Relaxed point defects in Cd3SSeTe (P63mc)

Each is one defect in a periodic cell, named by the atoms that it adds and removes. Nearby atoms may have rearranged, and its site needn't be the most stable one. Unless it was free, the lattice is the bulk crystal's, which may come from another functional.

Cd in place of one Te atom (Cd43S14Se14Te13, charge +2), relaxed in r2SCAN+rVV10:
84
Lattice="8.7043 7.5382 0 10.8804 -3.7691 0 4.3522 0 -21.352" pbc="T T T"
Cd 15.225 -1.256 -21.308
S 10.87 -1.258 -18.82
S 8.705 2.512 -18.823
S 13.051 2.51 -18.819
S 17.412 2.512 -18.811
S 21.766 2.501 -18.821
S 15.232 6.27 -18.815
S 15.23 -1.258 -18.745
Cd 13.023 -2.534 -18.222
Cd 6.559 1.236 -18.215
Cd 10.879 1.255 -18.212
Cd 15.232 1.291 -18.204
Cd 19.59 1.255 -18.21
Cd 13.06 5.021 -18.197
Cd 17.409 5.023 -18.191
Se 13.001 -2.529 -15.512
Se 6.568 1.227 -15.502
Se 10.861 1.265 -15.533
Se 15.232 1.316 -15.488
Se 19.597 1.274 -15.531
Se 13.06 5.014 -15.518
Se 17.403 5.033 -15.512
Cd 15.224 -1.257 -15.28
Cd 10.841 -1.225 -14.694
Cd 8.717 2.546 -14.706
Cd 13.009 2.514 -14.685
Cd 17.448 2.532 -14.695
Cd 15.22 6.242 -14.674
Cd 10.896 6.256 -14.699
Cd 15.253 -1.228 -12.062
Te 10.947 -1.261 -11.856
Te 17.43 2.415 -11.854
Te 8.586 2.621 -11.861
Te 10.989 6.342 -11.855
Te 6.544 -1.242 -11.836
Te 12.952 2.401 -11.845
Cd 13.103 4.942 -10.67
Cd 17.453 4.969 -10.708
Cd 12.975 -2.559 -10.562
Cd 6.657 1.177 -10.554
Cd 10.698 1.246 -10.65
Cd 15.197 1.478 -10.569
Cd 8.811 5.115 -10.608
S 13.065 5.003 -8.162
S 17.411 5.019 -8.191
S 13.071 -2.498 -8.104
S 6.506 1.259 -8.1
S 10.844 1.255 -8.15
S 15.23 1.251 -8.116
S 8.726 5.043 -8.116
Cd 6.529 -1.299 -7.431
Cd 10.846 -1.247 -7.426
Cd 15.227 -1.246 -7.379
Cd 8.705 2.533 -7.4
Cd 13.016 2.503 -7.423
Cd 17.43 2.532 -7.416
Cd 10.915 6.266 -7.406
Se 6.536 -1.266 -4.806
Se 10.882 -1.261 -4.801
Se 4.353 2.512 -4.766
Se 8.704 2.512 -4.78
Se 13.049 2.504 -4.799
Se 17.408 2.513 -4.793
Se 10.893 6.284 -4.786
Cd 8.713 -2.511 -3.93
Cd 13.053 -2.51 -3.924
Cd 6.534 1.245 -3.936
Cd 10.88 1.249 -3.929
Cd 15.231 1.265 -3.933
Cd 8.711 5.033 -3.94
Cd 13.068 5.019 -3.941
Te 8.713 -2.507 -1.12
Te 10.879 1.245 -1.118
Te 2.159 1.263 -1.115
Te 6.524 1.252 -1.132
Te 15.227 1.262 -1.13
Te 8.706 5.025 -1.135
Te 13.051 5.023 -1.137
Cd 6.519 -1.266 -0.01
Cd 4.347 2.511 -0.013
Cd 8.697 2.509 -0.009
Cd 13.05 2.511 0
Cd 17.409 2.507 -0.011
Cd 10.878 6.277 -0.004

Cd in place of one Te atom (Cd43S14Se14Te13, charge -2), loosely relaxed in r2SCAN+rVV10:
84
Lattice="8.7043 7.5382 0 10.8804 -3.7691 0 4.3522 0 -21.352" pbc="T T T"
Cd 17.446 2.528 -21.345
Cd 21.738 2.481 -21.348
S 8.742 2.534 -18.877
S 15.246 -1.261 -18.844
S 10.86 -1.24 -18.837
S 13.005 2.501 -18.84
S 17.451 2.52 -18.832
S 21.754 2.478 -18.833
S 15.248 6.206 -18.841
Cd 6.581 1.218 -18.257
Cd 13.044 -2.523 -18.2
Cd 15.233 1.297 -18.204
Cd 13.052 5.008 -18.1
Cd 10.854 1.248 -18.047
Cd 19.589 1.243 -18.045
Cd 17.437 5.014 -18.038
Se 6.612 1.147 -15.655
Se 13.02 -2.579 -15.587
Se 15.211 1.29 -15.596
Se 13.041 5.015 -15.459
Se 10.834 1.233 -15.4
Se 19.56 1.202 -15.398
Se 17.478 4.982 -15.399
Cd 15.272 -1.363 -14.794
Cd 13.065 2.477 -14.593
Cd 15.251 6.248 -14.608
Cd 10.958 -1.291 -14.492
Cd 8.614 2.449 -14.49
Cd 17.352 2.452 -14.508
Cd 10.864 6.269 -14.541
Cd 15.558 -0.87 -12.252
Te 6.771 -1.315 -11.812
Te 12.794 2.548 -11.799
Te 11.379 -1.332 -11.695
Te 8.159 2.388 -11.694
Te 17.135 2.402 -11.697
Te 10.845 6.483 -11.742
Cd 8.67 5.008 -10.859
Cd 10.544 1.196 -10.838
Cd 17.759 4.951 -10.799
Cd 13.107 5.108 -10.848
Cd 13.923 -2.271 -10.461
Cd 5.77 0.982 -10.463
Cd 14.803 0.951 -10.477
S 10.859 1.296 -8.242
S 8.725 5.06 -8.235
S 13.069 5.083 -8.239
S 17.454 5.069 -8.215
S 13.045 -2.447 -8.015
S 6.567 1.272 -7.987
S 15.219 1.352 -7.957
Cd 17.457 2.568 -7.555
Cd 10.887 6.322 -7.569
Cd 6.556 -1.27 -7.525
Cd 10.87 -1.185 -7.494
Cd 8.733 2.568 -7.533
Cd 12.993 2.586 -7.545
Cd 15.255 -1.205 -7.424
Se 13.018 2.534 -4.854
Se 17.447 2.54 -4.86
Se 10.885 6.292 -4.872
Se 6.541 -1.285 -4.842
Se 10.87 -1.22 -4.807
Se 4.354 2.531 -4.755
Se 8.732 2.537 -4.842
Cd 6.56 1.25 -4.058
Cd 15.239 1.319 -4.062
Cd 8.719 -2.507 -3.959
Cd 13.043 -2.51 -4.002
Cd 8.724 5.045 -3.996
Cd 13.049 5.041 -4.005
Cd 10.879 1.283 -3.931
Te 2.184 1.238 -1.161
Te 6.533 1.245 -1.221
Te 15.228 1.267 -1.222
Te 8.696 5.029 -1.176
Te 13.056 5.028 -1.186
Te 8.692 -2.522 -1.136
Te 10.885 1.277 -1.113
Cd 10.885 -1.268 -0.008
Cd 6.505 -1.239 0.001
Cd 4.378 2.526 -0.046
Cd 8.661 2.516 -0.004
Cd 10.878 6.25 0

Cd in place of one Te atom (Cd43S14Se14Te13, charge +1, atomic moments summing to 0.4 μB), relaxed in r2SCAN+rVV10:
84
Lattice="8.7043 7.5382 0 10.8804 -3.7691 0 4.3522 0 -21.352" pbc="T T T"
Cd 15.224 -1.256 -21.349
Cd 17.413 2.52 -21.349
S 10.865 -1.252 -18.824
S 15.232 -1.257 -18.815
S 8.712 2.517 -18.835
S 13.036 2.514 -18.829
S 17.427 2.519 -18.819
S 21.767 2.495 -18.827
S 15.233 6.259 -18.821
Cd 13.04 -2.524 -18.23
Cd 6.546 1.243 -18.228
Cd 10.874 1.255 -18.158
Cd 15.232 1.279 -18.239
Cd 19.594 1.254 -18.161
Cd 13.059 5.018 -18.154
Cd 17.411 5.025 -18.143
Se 13.024 -2.522 -15.569
Se 6.555 1.235 -15.565
Se 15.227 1.327 -15.578
Se 10.864 1.262 -15.486
Se 19.596 1.262 -15.49
Se 13.057 5.027 -15.483
Se 17.414 5.038 -15.472
Cd 15.229 -1.231 -14.935
Cd 10.891 -1.252 -14.66
Cd 8.683 2.512 -14.672
Cd 13.047 2.509 -14.677
Cd 17.409 2.512 -14.697
Cd 10.885 6.297 -14.675
Cd 15.226 6.286 -14.658
Cd 15.279 -1.17 -12.16
Te 11.046 -1.341 -11.811
Te 6.573 -1.165 -11.809
Te 12.963 2.365 -11.828
Te 17.355 2.393 -11.842
Te 8.501 2.575 -11.817
Te 10.991 6.401 -11.825
Cd 10.662 1.196 -10.711
Cd 13.125 4.944 -10.739
Cd 17.468 4.971 -10.73
Cd 8.798 5.118 -10.674
Cd 13.281 -2.435 -10.533
Cd 6.38 1.295 -10.513
Cd 15.17 1.302 -10.536
S 10.847 1.249 -8.187
S 8.723 5.036 -8.157
S 13.062 5.001 -8.201
S 17.412 5.015 -8.198
S 13.063 -2.506 -8.056
S 15.229 1.25 -8.063
S 6.512 1.25 -8.038
Cd 6.523 -1.312 -7.454
Cd 13.007 2.509 -7.453
Cd 15.223 -1.259 -7.36
Cd 10.845 -1.245 -7.446
Cd 8.718 2.53 -7.436
Cd 17.441 2.529 -7.441
Cd 10.909 6.256 -7.445
Se 6.533 -1.277 -4.816
Se 10.876 -1.258 -4.807
Se 8.709 2.51 -4.802
Se 13.042 2.504 -4.817
Se 17.416 2.515 -4.807
Se 10.889 6.277 -4.809
Se 4.348 2.514 -4.74
Cd 6.54 1.239 -3.964
Cd 15.232 1.278 -3.954
Cd 8.713 5.027 -3.955
Cd 13.061 5.016 -3.955
Cd 8.711 -2.512 -3.934
Cd 13.044 -2.52 -3.936
Cd 10.878 1.25 -3.932
Te 6.525 1.247 -1.154
Te 8.699 -2.514 -1.127
Te 2.166 1.255 -1.127
Te 10.881 1.26 -1.125
Te 15.225 1.261 -1.146
Te 8.705 5.024 -1.148
Te 13.05 5.026 -1.15
Cd 6.513 -1.26 -0.003
Cd 4.355 2.512 -0.017
Cd 8.685 2.509 -0.01
Cd 17.406 2.497 -0.007
Cd 10.875 6.27 0.001

Cd in place of one Te atom (Cd43S14Se14Te13, charge -1, atomic moments summing to 0.5 μB), relaxed in r2SCAN+rVV10:
84
Lattice="8.7043 7.5382 0 10.8804 -3.7691 0 4.3522 0 -21.352" pbc="T T T"
Cd 10.862 -1.251 -21.346
Cd 17.438 2.528 -21.344
Cd 21.748 2.49 -21.343
S 8.726 2.524 -18.86
S 15.241 -1.262 -18.839
S 10.863 -1.25 -18.827
S 13.004 2.51 -18.839
S 17.453 2.522 -18.826
S 21.759 2.48 -18.824
S 15.244 6.217 -18.833
Cd 15.231 1.298 -18.254
Cd 13.046 -2.528 -18.206
Cd 6.567 1.218 -18.248
Cd 10.855 1.245 -18.086
Cd 19.592 1.239 -18.076
Cd 13.055 5.011 -18.108
Cd 17.43 5.016 -18.062
Se 13.027 -2.559 -15.577
Se 6.576 1.171 -15.63
Se 15.204 1.33 -15.638
Se 13.051 5.013 -15.456
Se 10.822 1.233 -15.428
Se 19.578 1.219 -15.42
Se 17.465 5.007 -15.41
Cd 15.247 -1.275 -14.866
Cd 13.041 2.474 -14.631
Cd 17.362 2.465 -14.589
Cd 10.881 6.279 -14.567
Cd 15.247 6.258 -14.603
Cd 10.948 -1.279 -14.51
Cd 8.616 2.464 -14.528
Cd 15.588 -0.861 -12.294
Te 6.709 -1.258 -11.779
Te 17.229 2.42 -11.756
Te 12.79 2.481 -11.808
Te 10.894 6.45 -11.755
Te 11.328 -1.372 -11.699
Te 8.206 2.415 -11.709
Cd 10.526 1.143 -10.801
Cd 8.721 5.01 -10.807
Cd 13.108 5.038 -10.825
Cd 17.681 4.981 -10.761
Cd 13.891 -2.316 -10.517
Cd 14.926 1.149 -10.545
Cd 5.822 1.092 -10.429
S 10.848 1.273 -8.235
S 8.725 5.047 -8.223
S 13.068 5.049 -8.238
S 17.442 5.043 -8.203
S 13.055 -2.467 -8.066
S 6.551 1.254 -7.978
S 15.212 1.295 -8.034
Cd 6.546 -1.293 -7.491
Cd 10.876 -1.211 -7.483
Cd 17.447 2.541 -7.528
Cd 8.728 2.554 -7.503
Cd 12.992 2.556 -7.522
Cd 10.895 6.308 -7.542
Cd 15.235 -1.245 -7.379
Se 13.028 2.529 -4.851
Se 17.429 2.533 -4.855
Se 10.883 6.292 -4.863
Se 6.538 -1.281 -4.825
Se 10.875 -1.229 -4.81
Se 8.726 2.532 -4.83
Se 4.352 2.533 -4.732
Cd 8.72 -2.508 -3.952
Cd 13.04 -2.513 -3.97
Cd 6.558 1.25 -4.017
Cd 15.234 1.316 -4.011
Cd 8.717 5.043 -3.986
Cd 13.048 5.038 -3.989
Cd 10.881 1.277 -3.93
Te 6.531 1.242 -1.19
Te 15.229 1.263 -1.185
Te 8.695 5.029 -1.167
Te 13.057 5.029 -1.171
Te 8.695 -2.519 -1.131
Te 2.179 1.24 -1.14
Te 10.886 1.274 -1.111
Cd 10.882 -1.263 -0.01
Cd 4.37 2.519 -0.034
Cd 8.668 2.515 -0.006
Cd 10.875 6.248 0.002
